Relaxed surfaces of CsNb16Si4Te16 (P4/m)

Miller indices refer to the conventional cell with roughly a = 10.4 Å, c = 9.7 Å. A slab's termination, or an adsorbate's site, needn't be the most stable one. Unless it was free, the lattice is the bulk crystal's, which may come from another functional.

A (102) slab (3 Cs, 48 Nb, 12 Si and 48 Te atoms), relaxed in r2SCAN+rVV10 with the first 49 atoms held:
111
Lattice="10.4112 0 0 0 22.9662 0 0 0 30.4306" pbc="T T F"
Te 3.379 1.535 12.585
Te 3.379 13.017 12.582
Nb 6.257 6.949 12.735
Nb 6.261 18.435 12.734
Si 5.206 9.319 12.97
Si 5.206 20.801 12.968
Nb 5.9 0.341 13.137
Nb 5.9 11.826 13.139
Te 8.722 0.002 13.298
Te 8.722 11.484 13.295
Te 3.989 5.4 13.456
Te 3.996 16.887 13.455
Nb 3.004 10.459 13.775
Nb 3.004 21.941 13.773
Cs 0 4.087 14.067
Nb 7.407 9.2 14.361
Nb 7.407 20.682 14.359
Te 6.422 2.775 14.678
Te 6.415 14.254 14.679
Te 1.689 8.173 14.836
Te 1.689 19.657 14.839
Nb 4.511 7.833 14.997
Nb 4.511 19.315 14.994
Si 5.206 10.34 15.166
Si 5.206 21.822 15.164
Nb 4.154 1.225 15.399
Nb 4.151 12.706 15.4
Te 7.032 6.64 15.549
Te 7.032 18.124 15.552
Te 1.448 0.471 15.75
Nb 7.255 0.321 15.819
Nb 7.252 11.807 15.818
Te 1.452 11.947 15.753
Nb 3.159 9.894 16.708
Nb 3.157 21.38 16.707
Te 8.96 9.754 16.773
Te 8.964 21.231 16.776
Te 3.379 3.577 16.974
Te 3.379 15.061 16.977
Nb 6.261 8.996 17.126
Nb 6.257 20.476 17.127
Si 5.206 11.361 17.36
Si 5.206 22.845 17.362
Nb 5.9 2.386 17.532
Nb 5.9 13.868 17.529
Te 8.722 2.045 17.687
Te 8.722 13.529 17.69
Te 3.996 7.447 17.847
Te 3.989 18.927 17.848
Te 3.555 10.672 7.919
Te 3.554 22.119 7.896
Te 8.604 20.648 8.631
Te 8.617 9.167 8.657
Nb 5.987 9.915 8.949
Nb 5.982 21.407 8.947
Nb 2.97 8.567 9.574
Nb 2.968 20.044 9.572
Te 1.849 17.565 10.034
Te 1.842 6.106 10.07
Nb 7.496 7.215 10.226
Nb 7.497 18.715 10.217
Te 6.455 0.795 10.308
Te 6.468 12.285 10.302
Si 5.229 8.195 10.579
Si 5.228 19.684 10.579
Te 6.938 4.59 10.822
Nb 4.485 5.842 10.812
Te 6.937 16.076 10.776
Nb 4.49 17.33 10.808
Nb 4.2 10.631 11.002
Cs 10.356 14.014 11.017
Nb 4.192 22.112 11.008
Nb 7.238 9.731 11.44
Te 1.407 9.967 11.376
Nb 7.237 21.22 11.445
Te 1.409 21.435 11.378
Nb 3.191 7.883 12.285
Nb 3.193 19.362 12.291
Te 9.037 7.703 12.467
Te 9.032 19.182 12.459
Cs 10.325 17.505 17.776
Nb 3.007 1.04 18.171
Nb 3.01 12.532 18.166
Nb 7.407 11.248 18.762
Nb 7.406 22.729 18.765
Te 6.434 4.754 19.05
Te 6.466 16.244 19.054
Te 1.695 10.297 19.268
Te 1.696 21.761 19.268
Nb 4.493 9.894 19.392
Nb 4.5 21.375 19.396
Si 5.205 0.882 19.493
Si 5.205 12.364 19.491
Nb 4.205 3.224 19.763
Nb 4.226 14.719 19.756
Te 6.995 8.732 19.993
Te 7.004 20.204 19.991
Te 1.529 2.522 20.124
Te 1.533 14.045 20.12
Nb 7.209 2.322 20.176
Nb 7.216 13.792 20.181
Nb 3.208 11.983 21.045
Te 8.897 0.312 21.145
Nb 3.218 0.488 21.054
Te 8.898 11.786 21.147
Nb 6.21 11.085 21.463
Nb 6.214 22.571 21.463
Si 5.213 1.939 21.728
Si 5.213 13.423 21.725
Te 3.987 9.546 22.188
Te 4.001 21.017 22.192

A (102) slab (5 Cs, 80 Nb, 20 Si and 80 Te atoms), relaxed in r2SCAN+rVV10 with the first 49 atoms held:
185
Lattice="10.4112 0 0 0 22.9662 0 0 0 39.2149" pbc="T T F"
Te 3.379 3.577 16.974
Te 3.379 15.061 16.977
Nb 6.261 8.996 17.126
Nb 6.257 20.476 17.127
Si 5.206 11.361 17.36
Si 5.206 22.845 17.362
Nb 5.9 2.386 17.532
Nb 5.9 13.868 17.529
Te 8.722 2.045 17.687
Te 8.722 13.529 17.69
Te 3.996 7.447 17.847
Te 3.989 18.927 17.848
Nb 3.004 1.02 18.167
Nb 3.004 12.502 18.165
Cs 0 17.614 18.459
Nb 7.407 11.242 18.751
Nb 7.407 22.727 18.753
Te 6.415 4.815 19.072
Te 6.422 16.302 19.07
Te 1.689 10.217 19.231
Te 1.689 21.699 19.228
Nb 4.511 9.876 19.387
Nb 4.511 21.36 19.389
Si 5.206 0.901 19.558
Si 5.206 12.383 19.556
Nb 4.151 3.267 19.792
Nb 4.154 14.752 19.791
Te 7.032 8.685 19.944
Te 7.032 20.167 19.941
Te 1.452 2.508 20.145
Te 1.448 13.998 20.142
Nb 7.252 2.368 20.21
Nb 7.255 13.848 20.212
Nb 3.159 0.455 21.1
Nb 3.157 11.941 21.099
Te 8.96 0.315 21.165
Te 8.964 11.791 21.169
Te 3.379 5.622 21.369
Te 3.379 17.104 21.367
Nb 6.257 11.037 21.52
Nb 6.261 22.522 21.518
Si 5.206 1.922 21.753
Si 5.206 13.406 21.754
Nb 5.9 4.429 21.921
Nb 5.9 15.913 21.924
Te 8.722 4.09 22.082
Te 8.722 15.571 22.08
Te 3.989 9.487 22.241
Te 3.996 20.974 22.239
Te 3.549 10.526 7.893
Te 3.537 21.986 7.9
Te 8.595 9.03 8.653
Te 8.592 20.515 8.652
Nb 5.976 9.809 8.945
Nb 5.97 21.285 8.948
Nb 2.94 8.475 9.6
Nb 2.938 19.936 9.609
Te 1.803 6.03 10.147
Te 1.805 17.485 10.171
Te 6.458 0.693 10.28
Nb 7.466 7.118 10.26
Te 6.471 12.183 10.276
Nb 7.472 18.603 10.262
Si 5.202 8.11 10.588
Si 5.203 19.581 10.591
Te 6.889 4.509 10.912
Nb 4.438 5.759 10.916
Te 6.912 15.987 10.92
Nb 4.452 17.227 10.925
Nb 4.195 10.565 10.993
Nb 4.187 22.033 10.998
Nb 7.237 9.658 11.441
Te 1.408 9.921 11.385
Nb 7.234 21.137 11.444
Te 1.405 21.379 11.395
Nb 3.176 7.836 12.324
Nb 3.18 19.299 12.332
Te 3.402 1.502 12.533
Te 9.018 7.638 12.491
Te 3.414 13.005 12.523
Te 9.023 19.122 12.497
Nb 6.219 6.92 12.759
Nb 6.227 18.397 12.763
Si 5.208 9.265 12.947
Si 5.207 20.739 12.952
Nb 5.906 0.276 13.121
Nb 5.912 11.766 13.119
Te 8.739 11.441 13.293
Te 8.733 22.928 13.296
Cs 10.347 15.18 13.354
Te 3.928 5.362 13.602
Te 3.941 16.834 13.614
Nb 3.029 10.441 13.752
Nb 3.024 21.908 13.759
Cs 10.343 3.993 14.273
Nb 7.389 9.171 14.366
Nb 7.388 20.652 14.368
Te 6.429 2.752 14.647
Te 6.44 14.242 14.652
Te 1.675 8.185 14.857
Te 1.674 19.642 14.868
Nb 4.508 7.836 15.002
Nb 4.514 19.31 15.007
Si 5.206 10.329 15.156
Si 5.204 21.808 15.158
Nb 4.162 1.216 15.39
Nb 4.166 12.703 15.388
Te 7.026 6.615 15.588
Te 7.041 18.091 15.595
Te 1.455 0.463 15.728
Te 1.458 11.961 15.727
Nb 7.255 0.308 15.822
Nb 7.255 11.794 15.82
Nb 3.16 9.903 16.712
Nb 3.161 21.384 16.716
Te 8.962 9.745 16.776
Te 8.968 21.221 16.779
Nb 3.002 3.071 22.55
Nb 3.005 14.557 22.554
Cs 10.373 8.178 22.723
Nb 7.401 1.795 23.143
Nb 7.403 13.281 23.146
Te 6.458 6.851 23.465
Te 6.466 18.335 23.452
Te 1.673 0.8 23.61
Te 1.68 12.284 23.618
Nb 4.493 0.439 23.777
Nb 4.497 11.927 23.783
Si 5.2 2.944 23.95
Si 5.203 14.429 23.951
Nb 4.172 5.323 24.191
Nb 4.181 16.811 24.185
Te 7.008 10.728 24.344
Te 7.001 22.205 24.339
Te 1.45 4.595 24.515
Te 1.462 16.09 24.514
Nb 7.259 4.387 24.623
Nb 7.261 15.878 24.614
Nb 3.143 2.527 25.493
Nb 3.147 14.026 25.495
Te 8.951 2.308 25.575
Te 8.951 13.802 25.567
Te 3.451 7.701 25.807
Te 3.487 19.214 25.785
Nb 6.226 1.591 25.924
Nb 6.235 13.086 25.926
Si 5.202 3.964 26.144
Si 5.211 15.458 26.137
Nb 5.938 6.465 26.336
Nb 5.964 17.96 26.321
Cs 10.355 21.442 26.441
Te 8.762 17.564 26.548
Te 3.936 0.05 26.633
Te 8.736 6.08 26.558
Te 3.948 11.557 26.633
Nb 3.033 16.668 26.939
Nb 3.013 5.149 26.955
Nb 7.39 3.81 27.573
Nb 7.403 15.306 27.566
Te 6.478 8.819 27.879
Te 6.546 20.322 27.864
Te 1.668 2.914 28.031
Te 1.676 14.449 28.03
Nb 4.467 2.495 28.179
Nb 4.467 14.004 28.175
Si 5.203 4.958 28.286
Si 5.218 16.462 28.275
Nb 4.275 18.83 28.545
Nb 4.226 7.308 28.572
Te 6.953 1.289 28.786
Te 6.947 12.798 28.793
Te 1.537 6.636 28.909
Te 1.565 18.2 28.889
Nb 7.214 6.37 29.004
Nb 7.245 17.855 28.998
Nb 3.197 4.576 29.835
Nb 3.202 16.108 29.817
Te 8.875 4.334 29.967
Te 8.891 15.818 29.964
Nb 6.181 3.656 30.263
Nb 6.188 15.163 30.259
Si 5.203 5.997 30.534
Si 5.223 17.511 30.517
Te 3.945 2.125 30.97
Te 3.935 13.659 30.966

A (111) slab (2 Cs, 32 Nb, 8 Si and 32 Te atoms), relaxed in r2SCAN+rVV10 with the first 45 atoms held:
74
Lattice="14.222 0 0 6.6004 12.5976 0 0 0 32.4477" pbc="T T F"
Nb 5.311 2.389 12.737
Si 1.335 0.808 13.189
Nb 10.372 12.486 13.306
Te 15.047 4.914 13.407
Nb 7.883 10.811 13.364
Te 4.702 4.945 13.792
Nb 19.175 10.356 13.756
Nb 2.668 2.86 14.088
Te 17.142 8.271 14.052
Te 6.797 8.301 14.436
Nb 11.472 0.73 14.538
Nb 13.96 2.405 14.48
Si 20.508 12.408 14.654
Nb 16.533 10.827 15.107
Te 13.809 9.752 15.309
Te 8.681 0.759 15.422
Te 9.859 10.467 15.354
Te 4.736 1.468 15.463
Nb 2.008 0.396 15.668
Si 18.859 11.41 16.119
Nb 7.074 10.49 16.235
Te 11.745 2.917 16.34
Nb 18.803 8.813 16.291
Te 15.618 2.947 16.716
Nb 15.873 8.358 16.688
Cs 7.622 4.611 16.853
Nb 13.592 0.864 17.017
Te 13.847 6.275 16.989
Nb 10.663 0.409 17.414
Te 3.499 6.306 17.366
Nb 14.77 11.329 17.47
Si 17.207 10.41 17.586
Nb 13.235 8.826 18.037
Te 10.507 7.754 18.242
Te 6.562 8.463 18.283
Te 11.984 11.353 18.351
Te 8.034 12.068 18.396
Nb 19.533 10.993 18.598
Si 15.557 9.412 19.051
Nb 15.505 6.817 19.225
Nb 17.993 8.492 19.168
Te 8.446 0.921 19.269
Nb 12.575 6.362 19.617
Te 12.323 0.951 19.654
Nb 16.89 11.464 19.95
Te 9.55 12.338 8.242
Nb 2.35 2.25 9.346
Te 13.888 1.21 9.432
Te 15.33 4.763 9.621
Si 4.652 2.837 10.311
Nb 4.543 0.289 10.466
Nb 8.279 12.381 10.805
Te 6.238 10.258 11.117
Te 10.147 10.351 11.457
Nb 14.797 2.756 11.61
Nb 3.049 4.353 11.61
Cs 14.072 8.603 11.732
Si 2.969 1.797 11.789
Nb 13.245 0.226 12.162
Te 17.114 11.754 12.377
Te 13.111 12.484 12.412
Te 11.968 2.743 12.472
Nb 11.568 9.405 20.222
Nb 13.958 10.941 20.354
Si 13.768 8.292 20.63
Te 13.987 4.299 20.681
Te 17.569 6.443 21.197
Te 18.95 10.067 21.327
Nb 16.213 8.984 21.495
Nb 14.917 6.519 21.966
Te 11.53 11.064 22.406
Te 15.655 11.598 22.589
Nb 13.786 9.57 22.784
Te 15.229 7.847 24.334

A (111) slab (3 Cs, 48 Nb, 12 Si and 48 Te atoms), relaxed in r2SCAN+rVV10 with the first 49 atoms held:
111
Lattice="14.222 0 0 6.6004 12.5976 0 0 0 38.3094" pbc="T T F"
Te 8.681 0.759 15.422
Te 4.736 1.468 15.463
Nb 2.008 0.396 15.668
Si 18.859 11.41 16.119
Nb 7.074 10.49 16.235
Te 11.745 2.917 16.34
Nb 18.803 8.813 16.291
Te 15.618 2.947 16.716
Nb 15.873 8.358 16.688
Cs 7.622 4.611 16.853
Nb 13.592 0.864 17.017
Te 13.847 6.275 16.989
Nb 10.663 0.409 17.414
Te 3.499 6.306 17.366
Nb 14.77 11.329 17.47
Si 17.207 10.41 17.586
Nb 13.235 8.826 18.037
Te 10.507 7.754 18.242
Te 6.562 8.463 18.283
Te 11.984 11.353 18.351
Te 8.034 12.068 18.396
Nb 19.533 10.993 18.598
Si 15.557 9.412 19.051
Nb 15.505 6.817 19.225
Nb 17.993 8.492 19.168
Te 8.446 0.921 19.269
Nb 12.575 6.362 19.617
Te 12.323 0.951 19.654
Te 10.542 4.278 19.913
Nb 16.89 11.464 19.95
Te 14.418 4.308 20.298
Nb 13.96 11.009 20.341
Nb 11.472 9.334 20.399
Si 13.908 8.414 20.516
Nb 9.932 6.833 20.969
Te 7.209 5.758 21.171
Te 17.481 6.474 21.216
Te 8.681 9.364 21.284
Te 18.958 10.073 21.325
Nb 16.23 9 21.53
Si 12.258 7.416 21.981
Nb 14.695 6.497 22.097
Nb 12.202 4.82 22.153
Te 11.745 11.521 22.201
Nb 9.273 4.364 22.55
Te 15.618 11.552 22.578
Cs 1.021 0.618 22.714
Te 7.247 2.281 22.851
Nb 13.592 9.469 22.879
Te 9.502 12.348 8.228
Nb 2.332 2.265 9.334
Te 13.868 1.242 9.44
Te 15.32 4.781 9.637
Si 4.637 2.822 10.288
Nb 4.515 0.282 10.439
Nb 8.255 12.393 10.804
Te 6.221 10.275 11.112
Te 10.123 10.353 11.434
Nb 14.794 2.771 11.628
Nb 3.064 4.348 11.596
Si 2.945 1.796 11.779
Cs 14.052 8.558 11.76
Nb 13.244 0.245 12.167
Te 17.107 11.765 12.377
Te 13.112 12.453 12.37
Te 11.967 2.766 12.487
Nb 5.263 2.327 12.722
Si 1.332 0.815 13.2
Nb 10.384 12.485 13.288
Te 15.127 4.937 13.428
Nb 7.882 10.828 13.351
Te 4.744 4.862 13.785
Nb 19.169 10.366 13.754
Te 17.158 8.265 14.047
Nb 2.699 2.865 14.1
Te 6.801 8.312 14.421
Nb 11.469 0.73 14.545
Nb 13.962 2.41 14.478
Si 20.506 12.412 14.653
Nb 16.535 10.829 15.105
Te 13.796 9.764 15.328
Te 9.856 10.457 15.343
Te 11.112 2.304 23.231
Nb 8.171 7.336 23.345
Nb 10.668 9.019 23.27
Si 10.599 6.417 23.449
Nb 6.648 4.854 23.935
Te 14.176 4.466 24.168
Te 5.383 7.434 24.162
Te 15.656 8.065 24.25
Te 3.78 3.637 24.486
Nb 12.936 7.009 24.462
Si 8.931 5.417 24.927
Nb 11.364 4.512 25.03
Nb 8.891 2.87 25.123
Te 8.44 9.554 25.124
Nb 6.114 2.449 25.334
Te 12.31 9.564 25.513
Nb 10.279 7.467 25.802
Nb 4.98 5.512 26.104
Nb 7.368 7.006 26.198
Te 7.489 0.377 26.465
Si 7.155 4.364 26.526
Te 10.961 2.5 27.101
Te 12.353 6.091 27.182
Nb 9.608 5.037 27.371
Nb 8.301 2.596 27.857
Te 4.938 7.182 28.266
Te 9.06 7.661 28.445
Nb 7.172 5.652 28.657
Te 8.599 3.93 30.224
